Relaxed structures: P4mm BaTiO3(110) on Pm-3m BaSnO3(110)

1 cell of BaTiO3(110) on 1 of BaSnO3(110), with [001] along [001]; the film is strained by +3.7% and +2.1% in the plane and −1.2% along its normal. The learned potential PET-MAD placed the film on the substrate, for up to three pairs of terminations. DFT then relaxed up to 6 Å on each side of the interface, with the rest of the substrate held and the rest of the film rigid, and the same atoms of each slab alone.

The interface (14 Ba, 42 O, 7 Sn and 7 Ti atoms), relaxed in r2SCAN+rVV10:
70
Lattice="4.1233 0 0 0 5.8312 0 0 0 53.76" pbc="T T F"
O 2.063 4.471 7.213
Ba 0.001 5.684 8.221
O 0.001 2.621 8.365
Sn 2.063 2.974 8.462
O 2.062 1.304 9.66
O 2.058 4.23 10.033
O 4.123 0.017 11.292
Ba 4.121 2.889 11.343
Sn 2.061 5.826 11.296
O 2.062 1.458 12.765
O 2.062 4.373 12.765
Ba 0 0 14.223
O 0 2.916 14.223
Sn 2.062 2.916 14.223
O 2.062 1.458 15.681
O 2.062 4.373 15.681
O 0 0 17.138
Sn 2.062 0 17.138
Ba 0 2.916 17.138
O 2.062 1.458 18.596
O 2.062 4.373 18.596
Ba 0 0 20.054
O 0 2.916 20.054
Sn 2.062 2.916 20.054
O 2.062 1.458 21.512
O 2.062 4.373 21.512
O 0.001 0.002 22.964
Sn 2.062 0.001 22.968
Ba 4.122 2.918 22.964
O 2.059 1.463 24.42
O 2.059 4.373 24.422
Ba 0.014 0.011 25.876
Sn 2.059 2.918 25.883
O 4.118 2.932 25.887
O 2.033 1.431 27.331
O 2.038 4.443 27.323
O 4.014 0.019 28.72
Ba 0.042 2.905 28.729
Ti 2.196 5.801 28.711
O 2.028 1.524 30.121
O 2.026 4.426 30.089
Ti 2.189 2.886 31.499
O 4.011 2.945 31.496
Ba 0.059 5.825 31.495
O 2.03 1.51 32.883
O 2.023 4.432 32.889
Ti 2.188 0.009 34.273
O 4.018 0.009 34.273
Ba 0.052 2.925 34.273
O 2.032 1.466 35.663
O 2.031 4.382 35.66
Ba 0.052 0.009 37.051
Ti 2.188 2.925 37.051
O 4.018 2.925 37.051
O 2.031 1.466 38.438
O 2.032 4.381 38.441
Ti 2.188 0.009 39.829
O 4.018 0.009 39.829
Ba 0.052 2.925 39.829
O 2.032 1.466 41.219
O 2.031 4.382 41.217
Ba 0.056 0.042 42.583
O 4.015 2.947 42.633
Ti 2.196 3.021 42.63
O 2.043 1.415 43.901
O 2.006 4.211 44.099
Ti 2.159 0.262 45.304
O 4.029 5.732 45.361
Ba 0.043 2.929 45.52
O 2.027 1.46 46.549

The strained slab of P4mm BaTiO3(110) alone (7 Ba, 21 O and 7 Ti atoms), relaxed in r2SCAN+rVV10:
35
Lattice="4.1233 0 0 0 5.8312 0 0 0 32" pbc="T T F"
O 2.03 1.447 6.518
Ba 0.022 2.886 7.545
O 4.027 5.716 7.706
Ti 2.145 0.234 7.751
O 2.007 4.164 8.931
O 2.04 1.369 9.166
O 4.013 2.905 10.406
Ti 2.185 3.01 10.414
Ba 0.04 0.021 10.468
O 2.032 4.359 11.781
O 2.015 1.411 11.867
Ti 2.183 0.038 13.22
O 4.013 0.038 13.22
Ba 0.047 2.954 13.22
O 2.027 1.495 14.611
O 2.026 4.411 14.608
Ba 0.047 0.038 15.998
Ti 2.183 2.954 15.999
O 4.013 2.954 15.998
O 2.026 1.495 17.386
O 2.027 4.41 17.389
Ti 2.183 0.038 18.777
O 4.013 0.038 18.776
Ba 0.047 2.954 18.776
O 2.027 1.495 20.167
O 2.026 4.411 20.164
Ba 0.051 0.071 21.531
Ti 2.191 3.05 21.578
O 4.01 2.976 21.581
O 2.038 1.444 22.848
O 2.001 4.24 23.046
Ti 2.154 0.291 24.252
O 4.024 5.761 24.308
Ba 0.038 2.958 24.467
O 2.022 1.489 25.497
